Relaxed surfaces of XeN2O4F2 (P-1)

Miller indices refer to the conventional cell with roughly a = 4.6 Å, b = 5.1 Å, c = 6.3 Å, alpha = 79.2°, beta = 88.5°, gamma = 81.1°. A slab's termination, or an adsorbate's site, needn't be the most stable one. Unless it was free, the lattice is the bulk crystal's, which may come from another functional.

A (011) slab (6 F, 6 N, 12 O and 3 Xe atoms), relaxed in r2SCAN+rVV10:
27
Lattice="4.5444 0 0 0.6468 7.1669 0 0 0 25.5526" pbc="T T F"
O 4.108 5.533 7.096
O 2.305 6.749 7.329
N 3.278 6.161 7.664
F 3.813 1.374 8.28
Xe 0.8 2.629 8.62
F 2.327 3.898 8.939
N 3.548 6.231 9.426
O 4.523 5.65 9.773
O 2.709 6.846 9.999
O 4.336 0.994 11.354
O 2.528 2.211 11.521
N 3.485 1.62 11.895
F 4.679 3.959 12.399
Xe 1.642 5.237 12.776
F 3.15 6.515 13.154
N 3.697 1.687 13.657
O 0.11 1.096 14.031
O 2.846 2.313 14.199
O 0.576 3.628 15.553
O 3.306 4.824 15.779
N 4.281 4.243 16.126
F 0.957 6.576 16.614
Xe 1.838 0.678 16.933
F 3.369 1.933 17.272
N 4.551 4.313 17.889
O 0.98 3.725 18.224
O 3.721 4.941 18.457

A (-111) slab (8 F, 8 N, 16 O and 4 Xe atoms), relaxed in r2SCAN+rVV10 with the first 14 atoms held:
36
Lattice="7.2936 0 0 -3.0488 6.5182 0 0 0 26.1241" pbc="T T F"
F 5.122 0.392 10.794
N 4.093 5.167 11.02
O -2.497 6.047 11.387
O 2.184 3.809 11.867
N 2.887 4.69 12.234
F 4.907 2.946 12.46
O 0.064 5.644 12.89
Xe -0.607 2.225 13.062
O 2.966 5.325 13.234
F 1.172 1.505 13.664
N 0.143 6.279 13.89
O 3.895 0.642 14.257
O -1.767 4.922 14.737
N -1.063 5.803 15.104
Xe 0.636 0.506 6.594
O 3.247 3.612 7.427
N 2.277 4.234 7.744
F -0.702 4.373 7.999
O 2.114 5.369 8.08
O -1.144 2.492 9.073
N -0.706 3.564 9.248
F 1.587 1.915 9.639
O 4.033 4.519 10.026
Xe 3.342 1.141 10.199
O -0.275 4.171 10.16
F 1.012 4.051 15.297
O 6.38 0.377 15.902
Xe 2.814 3.353 15.895
O -0.995 6.445 16.102
F 4.609 2.676 16.445
N 6.727 0.809 16.938
O -0.097 1.802 17.34
F 3.477 6.319 18.037
O 0.749 5.025 18.123
O 3.696 0.676 18.415
N 0.507 6.043 18.7

A (012) slab (8 F, 8 N, 16 O and 4 Xe atoms), relaxed in r2SCAN+rVV10 with the first 11 atoms held:
36
Lattice="4.5444 0 0 1.468 10.6444 0 0 0 25.6979" pbc="T T F"
O 5.139 7.712 10.484
N 4.294 8.501 10.752
N 4.531 9.247 12.347
O 3.686 10.036 12.615
F 3.329 6.895 12.791
O 5.496 8.846 12.906
O 2.681 2.313 13.013
Xe 1.817 5.58 12.96
F 4.848 4.264 13.128
O 4.492 1.123 13.305
N 3.647 1.913 13.573
O 2.457 4.967 7.311
F 3.019 9.699 7.345
Xe 1.526 8.367 7.42
O 4.245 3.724 7.524
F 4.551 7.047 7.483
N 3.426 4.524 7.83
N 3.708 5.216 9.451
O 2.875 6 9.77
F 2.511 2.837 9.89
Xe 1.006 1.516 10.047
O 4.682 4.789 9.98
F 4.039 0.191 10.188
O 3.326 8.901 10.197
N 3.881 2.642 15.182
O 3.036 3.427 15.458
F 2.715 0.24 15.558
O 4.847 2.232 15.732
Xe 2.653 9.599 15.734
O 3.49 6.378 15.869
F 5.674 8.299 15.937
O 0.735 5.161 16.181
N 4.452 5.972 16.434
N 4.723 6.761 18.023
O 3.904 7.582 18.278
O 1.139 6.345 18.578

A (1-10) slab (8 F, 8 N, 16 O and 4 Xe atoms), relaxed in r2SCAN+rVV10:
36
Lattice="6.1862 0 0 -1.0631 7.2157 0 0 0 26.6808" pbc="T T F"
O 3.161 3.177 7.087
N 3.184 3.091 8.267
O 1.385 4.83 8.315
F 0.67 1.92 8.577
Xe 0.02 0.037 8.794
O 3.803 2.437 9.043
F 4.486 5.362 8.993
N 2.019 4.177 9.075
O 2.084 7.021 10.206
O 2.049 4.081 10.259
N 2.2 6.943 11.385
O 1.403 1.378 11.537
F -0.296 5.751 11.615
Xe 5.243 3.855 11.806
F 4.599 1.96 12.008
O 2.913 6.328 12.106
N 2.117 0.766 12.26
O 2.206 3.656 13.242
O 2.238 0.695 13.438
N 2.327 3.585 14.421
O 0.468 5.238 14.575
F -0.155 2.391 14.673
Xe 5.387 0.495 14.875
O 3.041 2.973 15.144
F 3.677 5.815 15.066
N 1.181 4.623 15.296
O 2.395 0.269 16.422
O 1.296 4.545 16.475
N 2.425 0.174 17.606
O 0.641 1.913 17.638
F 5.081 6.204 17.688
Xe 4.424 4.314 17.887
F 3.774 2.431 18.103
N 1.26 1.26 18.414
O 1.996 6.737 18.365
O 1.283 1.174 19.593

A (001) slab (6 F, 6 N, 12 O and 3 Xe atoms), relaxed in r2SCAN+rVV10 with the first 11 atoms held:
27
Lattice="4.5444 0 0 0.8212 4.9404 0 0 0 31.513" pbc="T T F"
F 3.206 0.158 12.208
O 1.86 3.431 13.227
N 2.826 3.422 13.916
O 3.671 2.621 14.146
O 1.396 0.805 14.569
N 2.242 0.004 14.799
O 4.028 4.935 15.488
F 1.861 3.268 16.507
Xe 4.893 2.284 17.396
F 3.38 1.3 18.286
O 2.035 4.573 19.305
O 1.723 2.333 7.072
N 2.671 2.292 7.781
O 3.503 1.478 8.016
O 2.068 4.619 8.469
N 2.9 3.807 8.71
O 3.848 3.781 9.424
F 1.687 2.114 10.415
Xe 4.719 1.136 11.312
N 3.001 4.561 19.992
O 3.843 3.755 20.222
O 1.591 1.95 20.648
N 2.434 1.144 20.87
O 3.41 1.13 21.542
F 2.059 4.457 22.662
Xe 5.078 3.417 23.481
F 3.579 2.384 24.307

A (101) slab (8 F, 8 N, 16 O and 4 Xe atoms), relaxed in r2SCAN+rVV10:
36
Lattice="5.0082 0 0 0.4099 7.561 0 0 0 27.9754" pbc="T T F"
O 2.497 0.78 7.127
O 4.845 1.884 7.899
F 4.834 6.35 8.099
N 2.655 0.757 8.298
Xe 1.111 4.9 8.599
N 4.202 1.477 8.809
F 2.404 3.429 9.07
O 2.015 0.36 9.219
O 4.363 1.447 9.986
O 3.681 5.64 10.777
O 1.016 6.745 11.537
F 0.69 3.729 11.629
N 3.834 5.637 11.953
Xe 1.903 2.218 12.171
N 0.367 6.364 12.455
F 3.116 0.711 12.719
O 3.185 5.257 12.872
O 0.517 6.363 13.631
O 4.438 2.986 14.344
O 1.77 4.091 15.104
F 1.429 1.076 15.257
N 4.588 2.984 15.52
Xe 3.052 7.131 15.804
N 1.122 3.711 16.022
F 4.265 5.619 16.346
O 3.939 2.603 16.438
O 1.275 3.708 17.198
O 0.182 0.34 17.99
O 2.53 1.428 18.757
F 2.551 5.919 18.906
N 0.344 0.311 19.166
Xe 3.844 4.448 19.376
N 1.89 1.03 19.678
F 5.13 2.998 19.876
O 5.119 7.464 20.077
O 2.048 1.008 20.848

A (010) slab (6 F, 6 N, 12 O and 3 Xe atoms), relaxed in r2SCAN+rVV10 with the first 11 atoms held:
27
Lattice="4.5444 0 0 -0.1743 6.1838 0 0 0 29.0666" pbc="T T F"
F -0.045 3.667 12.005
O 2.69 1.227 12.206
Xe 1.468 4.359 13.137
O 0.42 1.307 14.068
F 2.981 5.051 14.268
N 4.119 1.386 14.898
O 3.154 2.061 15.034
O 0.603 5.745 16.095
N 4.356 0.236 16.231
F 0.776 2.755 16.861
O 3.511 0.315 17.061
F 3.6 4.548 7.287
Xe 0.591 5.227 8.36
O 4.148 2.15 9.19
F 2.14 5.938 9.45
N 3.304 2.251 10.018
O 2.34 2.931 10.138
O 4.511 0.466 11.267
N 3.54 1.137 11.383
Xe 2.309 3.465 17.954
O 1.237 0.391 19.015
F 3.836 4.179 19.044
N 0.398 0.448 19.856
O 3.998 1.146 20.031
O 1.386 4.709 20.966
N 0.439 5.399 21.149
O 4.149 5.471 21.985

A (01-1) slab (8 F, 8 N, 16 O and 4 Xe atoms), relaxed in r2SCAN+rVV10:
36
Lattice="4.5444 0 0 -0.9955 8.5982 0 0 0 27.4251" pbc="T T F"
O 3.437 1.922 7.315
F 2.74 4.985 7.322
N 2.589 1.604 8.08
O 2.702 7.957 8.141
O 1.66 2.153 8.573
Xe -0.273 4.967 8.597
N 1.761 8.499 8.618
O 0.903 8.162 9.369
F 1.279 4.947 9.897
F 3.774 1.744 10.505
O 3.106 7.198 11.053
O 3.475 4.617 11.759
N 2.265 6.793 11.788
Xe 0.723 1.673 11.855
N 2.506 5.094 12.246
O 1.298 7.273 12.281
O 1.657 4.692 12.97
F 2.22 1.599 13.194
F 3.444 6.722 14.231
O 4.006 3.629 14.455
O 4.365 1.048 15.145
N 3.158 3.226 15.179
N 3.399 1.528 15.637
Xe 0.397 6.648 15.57
O 2.188 3.704 15.666
O 2.558 1.123 16.372
F 1.89 6.577 16.92
F -0.16 3.373 17.529
O 0.216 0.159 18.056
Xe 1.392 3.353 18.828
N 2.908 8.42 18.807
O -0.541 6.168 18.852
O 2.962 0.363 19.284
N 3.074 6.717 19.346
F 2.924 3.336 20.103
O 2.227 6.398 20.11

A (111) slab (16 F, 16 N, 32 O and 8 Xe atoms), relaxed in r2SCAN+rVV10 with the first 30 atoms held:
72
Lattice="7.196 0 0 -2.6496 11.507 0 0 0 27.5274" pbc="T T F"
N 0.343 2.563 11.429
N 2.616 8.317 11.429
F 2.699 1.141 11.731
O 0.885 3.584 11.701
F 4.973 6.894 11.731
O 3.158 9.338 11.701
O 6.918 0.42 12.531
F 5.104 2.863 12.501
O 1.996 6.173 12.531
F 0.181 8.617 12.501
N 0.264 1.441 12.803
N 2.537 7.194 12.803
O -0.565 5.23 13.741
O 1.708 10.984 13.741
O 0.764 1.876 13.786
Xe 3.697 3.553 13.764
O 3.037 7.63 13.786
Xe -1.225 9.307 13.764
N -0.065 5.666 14.724
N 2.208 11.419 14.724
O 5.399 0.933 14.996
F 2.291 4.243 15.026
O 0.476 6.687 14.996
F 4.564 9.996 15.026
F 2.422 0.212 15.797
O -0.686 3.522 15.827
F 4.695 5.966 15.797
O 1.587 9.275 15.827
N -0.144 4.543 16.099
N 2.129 10.296 16.099
O 3.671 8.525 6.324
O 2.197 5.816 6.43
Xe 0.828 0.559 7.095
N 2.819 8.198 7.064
N 2.832 5.67 7.435
O 1.799 8.623 7.456
O 3.322 6.67 8.021
F 4.626 3.482 9.102
F -0.324 9.284 9.143
O 2.445 3.065 9.248
F 0.557 5.392 9.237
O 4.691 8.885 9.25
F 2.775 11.043 9.24
N 3.255 3.801 9.663
N -1.694 9.606 9.691
O -0.154 2.124 10.447
O 3.301 4.705 10.407
O 2.111 7.884 10.449
O -1.655 10.5 10.447
Xe 4.091 0.324 10.485
Xe -0.812 6.118 10.476
Xe 1.03 1.029 17.042
O 4.126 2.36 17.08
O 0.361 4.976 17.078
Xe 3.284 6.741 17.051
O -0.829 8.155 17.121
O 2.626 10.736 17.08
N 4.166 3.254 17.836
N -0.783 9.059 17.864
F -0.303 1.816 18.287
O 4.977 3.975 18.278
F 1.915 7.468 18.291
O 0.027 9.795 18.28
F 2.796 3.576 18.384
F -2.154 9.378 18.426
O -0.85 6.189 19.506
O 0.672 4.237 20.072
N -0.36 7.19 20.093
Xe 4.294 0.794 20.433
N -0.347 4.662 20.464
O 0.275 7.043 21.098
O 5.997 4.335 21.203

A (100) slab (6 F, 6 N, 12 O and 3 Xe atoms), relaxed in r2SCAN+rVV10 with the first 9 atoms held:
27
Lattice="5.0082 0 0 1.155 6.0774 0 0 0 26.4798" pbc="T T F"
Xe 1.9 6.066 11.633
O 3.28 1.894 12.925
O 5.621 3.235 12.902
F 3.119 5.174 12.962
N 3.429 2.58 13.881
N 4.97 3.464 13.868
F 0.271 0.87 14.787
O 2.777 2.808 14.847
O 5.119 4.15 14.823
Xe 4.698 0.555 6.213
O 5.227 3.628 8.08
F 3.204 4.54 8.15
O 2.099 1.201 8.781
N 4.482 4.136 8.829
N 2.44 2.162 9.396
O 4.47 4.415 9.97
F 4.559 0.902 10.309
O 1.997 2.708 10.365
Xe 2.603 5.968 16.103
O 1.116 3.161 17.396
F 3.731 4.95 17.412
O 3.47 1.454 18.331
N 1.13 3.589 18.487
O 1.226 4.641 18.995
N 3.443 0.939 19.411
F 1.001 2.495 19.511
O 2.669 0.224 19.959
